Relaxed surfaces of Hf2SiSe2 (R-3m)

Miller indices refer to the conventional cell with roughly a = 3.8 Å, c = 27.7 Å. A slab's termination, or an adsorbate's site, needn't be the most stable one. Unless it was free, the lattice is the bulk crystal's, which may come from another functional.

A (0001) slab (4 Hf, 4 Se and 2 Si atoms), relaxed in r2SCAN+rVV10:
10
Lattice="3.7258 0 0 -1.8629 3.2266 0 0 0 30.6416" pbc="T T F"
Se 0 0 7.486
Hf 1.863 1.076 9.043
Si 0 2.151 10.652
Hf 0 0 12.256
Se 1.863 1.076 13.815
Se 0 2.151 16.827
Hf 0 0 18.386
Si 1.863 1.076 19.99
Hf 0 2.151 21.599
Se 0 0 23.155

A (0001) slab (2 Hf, 2 Se and 1 Si atoms), relaxed in RPBE:
5
Lattice="3.7258 0 0 -1.8629 3.2266 0 0 0 21.3837" pbc="T T F"
Se 0 0 7.442
Hf 1.863 1.076 9.048
Si 0 2.151 10.692
Hf 0 0 12.335
Se 1.863 1.076 13.942

A (0001) slab with H added as an adsorbate (1 H, 6 Hf, 6 Se and 3 Si atoms), relaxed in RPBE with the first 9 atoms held:
16
Lattice="0 6.4533 0 -5.5887 3.2266 0 0 0 21.3837" pbc="T T F"
Se 0 0 6.192
Se -1.863 3.227 6.192
Se -3.726 6.453 6.192
Hf -1.863 1.076 7.798
Hf -3.726 4.302 7.798
Hf 0 4.302 7.798
Si -3.726 2.151 9.442
Si 0 2.151 9.442
Si -1.863 5.378 9.442
Hf -1.805 3.193 11.024
Hf -0.058 6.42 11.023
Hf -3.726 6.52 11.024
Se -3.727 4.301 12.622
Se -1.862 1.076 12.68
Se -5.588 7.529 12.68
H -3.731 4.299 14.115

A (0001) slab with H added as an adsorbate (1 H, 6 Hf, 6 Se and 3 Si atoms), relaxed in RPBE with the first 9 atoms held:
16
Lattice="0 6.4533 0 -5.5887 3.2266 0 0 0 21.3837" pbc="T T F"
Se 0 0 6.192
Se -1.863 3.227 6.192
Se -3.726 6.453 6.192
Hf -1.863 1.076 7.798
Hf -3.726 4.302 7.798
Hf 0 4.302 7.798
Si -3.726 2.151 9.442
Si 0 2.151 9.442
Si -1.863 5.378 9.442
Hf -1.867 3.234 11.042
Hf 0 6.416 10.995
Hf -3.721 6.461 11.042
Se 0 4.31 12.675
H 0 0.95 12.846
Se -1.847 1.121 12.769
Se -3.742 4.347 12.769

A (0001) slab with H added as an adsorbate (1 H, 6 Hf, 6 Se and 3 Si atoms), relaxed in RPBE with the first 9 atoms held:
16
Lattice="0 6.4533 0 -5.5887 3.2266 0 0 0 21.3837" pbc="T T F"
Se 0 0 6.192
Se -1.863 3.227 6.192
Se -3.726 6.453 6.192
Hf -1.863 1.076 7.798
Hf -3.726 4.302 7.798
Hf 0 4.302 7.798
Si -3.726 2.151 9.442
Si 0 2.151 9.442
Si -1.863 5.378 9.442
Hf -0.028 0.016 11.091
H -3.726 2.151 11.072
Hf -1.835 3.243 11.091
Hf -3.726 6.421 11.091
Se -1.852 1.069 12.716
Se -3.726 4.315 12.716
Se -0.011 4.296 12.716
